Relaxed surfaces of TaTi3N4 (Pm-3m)

Miller indices refer to the conventional cell with roughly a = 4.3 Å. A slab's termination, or an adsorbate's site, needn't be the most stable one. Unless it was free, the lattice is the bulk crystal's, which may come from another functional.

A (100) slab (12 N, 3 Ta and 9 Ti atoms), relaxed in r2SCAN with the first 8 atoms held:
24
Lattice="4.2802 0 0 0 4.2802 0 0 0 25.6006" pbc="T T F"
Ta 0 0 11.73
N 2.14 0 11.73
N 0 2.14 11.73
Ti 2.14 2.14 11.73
N 0 0 13.87
Ti 2.14 0 13.87
Ti 0 2.14 13.87
N 2.14 2.14 13.87
N 2.14 0 7.349
N 0 2.14 7.349
Ta 0 0 7.581
Ti 2.14 2.14 7.604
N 0 0 9.588
Ti 2.14 0 9.589
Ti 0 2.14 9.589
N 2.14 2.14 9.601
Ta 0 0 16.024
N 2.14 0 16.015
N 0 2.14 16.015
Ti 2.14 2.14 15.988
Ti 2.14 0 18.033
Ti 0 2.14 18.033
N 0 0 18.227
N 2.14 2.14 18.178
